Relaxed structures from a DFT study of an uncharged 180° domain wall in an SnS-type monolayer of SnSe

They can include metastable forms, forms that only their symmetry keeps from distorting, and reference structures, such as a clean host or a free molecule. Many lattices were held, and may come from another functional.

A free-standing sheet (12 Se and 12 Sn atoms), relaxed in r2SCAN+rVV10:
24
Lattice="4.4813 0 0 0 25.0547 0 0 0 17" pbc="T T F"
Sn 2.622 2.091 7.092
Sn 2.774 6.264 7.072
Sn 2.622 10.437 7.092
Sn 2.266 14.618 7.092
Sn 2.114 18.791 7.072
Sn 2.266 22.964 7.092
Se 0.203 0 7.232
Se 0.203 12.527 7.232
Se 0.222 4.162 7.254
Se 0.222 8.366 7.254
Se 0.185 16.689 7.254
Se 0.185 20.893 7.254
Se 2.47 6.264 9.74
Se 2.418 18.791 9.74
Se 2.451 2.071 9.76
Se 2.451 10.457 9.76
Se 2.437 14.598 9.76
Se 2.437 22.984 9.76
Sn 0.203 0 9.9
Sn 0.495 4.178 9.922
Sn 0.495 8.35 9.922
Sn 0.203 12.527 9.9
Sn 4.393 16.705 9.922
Sn 4.393 20.877 9.922

A free-standing sheet (12 Se and 12 Sn atoms), relaxed in r2SCAN+rVV10:
24
Lattice="4.4813 0 0 0 25.0547 0 0 0 17" pbc="T T F"
Sn 2.626 2.088 7.039
Sn 2.626 6.264 7.039
Sn 2.626 10.439 7.039
Sn 2.626 14.615 7.039
Sn 2.626 18.791 7.039
Sn 2.626 22.967 7.039
Se 0.021 0 7.291
Se 0.021 4.176 7.291
Se 0.021 8.352 7.291
Se 0.021 12.527 7.291
Se 0.021 16.703 7.291
Se 0.021 20.879 7.291
Se 2.262 2.088 9.709
Se 2.262 6.264 9.709
Se 2.262 10.439 9.709
Se 2.262 14.615 9.709
Se 2.262 18.791 9.709
Se 2.262 22.967 9.709
Sn 0.385 0 9.961
Sn 0.385 4.176 9.961
Sn 0.385 8.352 9.961
Sn 0.385 12.527 9.961
Sn 0.385 16.703 9.961
Sn 0.385 20.879 9.961

A free-standing sheet (12 Se and 12 Sn atoms), relaxed in r2SCAN+rVV10:
24
Lattice="4.4813 0 0 0 25.0547 0 0 0 17" pbc="T T F"
Sn 2.549 2.092 7.097
Sn 2.766 6.268 7.073
Sn 2.682 10.44 7.086
Sn 2.339 14.62 7.097
Sn 2.122 18.795 7.073
Sn 2.206 22.967 7.086
Se 0.198 0.009 7.236
Se 0.214 4.159 7.246
Se 0.209 12.536 7.236
Se 0.192 16.686 7.246
Se 0.227 8.361 7.26
Se 0.18 20.888 7.26
Se 2.467 6.254 9.74
Se 2.421 18.782 9.74
Se 2.45 2.079 9.764
Se 2.455 10.457 9.754
Se 2.438 14.606 9.764
Se 2.433 22.984 9.754
Sn 0.442 4.175 9.914
Sn 0.525 8.348 9.927
Sn 0.308 12.523 9.903
Sn 4.446 16.703 9.914
Sn 4.363 20.875 9.927
Sn 0.099 25.05 9.903

A free-standing sheet (20 Se and 20 Sn atoms), relaxed in r2SCAN+rVV10:
40
Lattice="4.4813 0 0 0 41.7578 0 0 0 17" pbc="T T F"
Sn 2.643 2.094 7.083
Sn 2.829 6.268 7.056
Sn 2.855 10.439 7.052
Sn 2.829 14.611 7.056
Sn 2.643 18.785 7.083
Sn 2.245 22.973 7.083
Sn 2.059 27.147 7.056
Sn 2.033 31.318 7.052
Sn 2.059 35.489 7.056
Sn 2.245 39.664 7.083
Se 0.203 0 7.226
Se 0.203 20.879 7.226
Se 0.228 4.159 7.261
Se 0.255 8.35 7.289
Se 0.255 12.529 7.289
Se 0.228 16.72 7.261
Se 0.178 25.038 7.261
Se 0.152 29.228 7.289
Se 0.152 33.408 7.289
Se 0.178 37.599 7.261
Se 2.486 6.253 9.725
Se 2.498 10.439 9.723
Se 2.486 14.626 9.725
Se 2.402 27.131 9.725
Se 2.39 31.318 9.723
Se 2.402 35.505 9.725
Se 2.452 2.067 9.75
Se 2.452 18.812 9.75
Se 2.436 22.946 9.75
Se 2.436 39.691 9.75
Sn 0.203 0 9.894
Sn 0.527 4.178 9.929
Sn 0.527 16.701 9.929
Sn 0.203 20.879 9.894
Sn 4.36 25.056 9.929
Sn 4.36 37.58 9.929
Sn 0.611 8.351 9.959
Sn 0.611 12.527 9.959
Sn 4.277 29.23 9.959
Sn 4.277 33.406 9.959

A free-standing sheet (20 Se and 20 Sn atoms), relaxed in r2SCAN+rVV10:
40
Lattice="4.4813 0 0 0 41.7578 0 0 0 17" pbc="T T F"
Sn 2.626 2.088 7.039
Sn 2.626 6.264 7.039
Sn 2.626 10.439 7.039
Sn 2.626 14.615 7.039
Sn 2.626 18.791 7.039
Sn 2.626 22.967 7.039
Sn 2.626 27.143 7.039
Sn 2.626 31.318 7.039
Sn 2.626 35.494 7.039
Sn 2.626 39.67 7.039
Se 0.021 0 7.291
Se 0.021 4.176 7.291
Se 0.021 8.352 7.291
Se 0.021 12.527 7.291
Se 0.021 16.703 7.291
Se 0.021 20.879 7.291
Se 0.021 25.055 7.291
Se 0.021 29.23 7.291
Se 0.021 33.406 7.291
Se 0.021 37.582 7.291
Se 2.262 2.088 9.709
Se 2.262 6.264 9.709
Se 2.262 10.439 9.709
Se 2.262 14.615 9.709
Se 2.262 18.791 9.709
Se 2.262 22.967 9.709
Se 2.262 27.143 9.709
Se 2.262 31.318 9.709
Se 2.262 35.494 9.709
Se 2.262 39.67 9.709
Sn 0.385 0 9.961
Sn 0.385 4.176 9.961
Sn 0.385 8.352 9.961
Sn 0.385 12.527 9.961
Sn 0.385 16.703 9.961
Sn 0.385 20.879 9.961
Sn 0.385 25.055 9.961
Sn 0.385 29.23 9.961
Sn 0.385 33.406 9.961
Sn 0.385 37.582 9.961

A free-standing sheet (20 Se and 20 Sn atoms), relaxed in r2SCAN+rVV10:
40
Lattice="4.4813 0 0 0 41.7578 0 0 0 17" pbc="T T F"
Sn 2.853 10.44 7.045
Sn 2.034 31.319 7.045
Sn 2.559 2.093 7.095
Sn 2.806 6.267 7.06
Sn 2.842 14.615 7.05
Sn 2.71 18.79 7.078
Sn 2.329 22.972 7.095
Sn 2.082 27.146 7.06
Sn 2.046 35.494 7.05
Sn 2.178 39.669 7.078
Se 0.197 0.011 7.237
Se 0.209 20.89 7.237
Se 0.219 4.154 7.254
Se 0.251 8.346 7.28
Se 0.255 12.529 7.285
Se 0.237 16.718 7.272
Se 0.188 25.033 7.254
Se 0.156 29.225 7.28
Se 0.151 33.408 7.285
Se 0.17 37.597 7.272
Se 2.477 6.248 9.728
Se 2.496 10.437 9.715
Se 2.491 14.621 9.72
Se 2.459 18.813 9.746
Se 2.411 27.127 9.728
Se 2.392 31.316 9.715
Se 2.397 35.5 9.72
Se 2.429 39.692 9.746
Se 2.45 2.077 9.763
Se 2.438 22.956 9.763
Sn 0.469 4.177 9.922
Sn 0.601 8.352 9.95
Sn 0.565 16.7 9.94
Sn 0.318 20.874 9.905
Sn 4.419 25.056 9.922
Sn 4.287 29.231 9.95
Sn 4.323 37.578 9.94
Sn 0.089 41.753 9.905
Sn 0.613 12.526 9.955
Sn 4.275 33.405 9.955
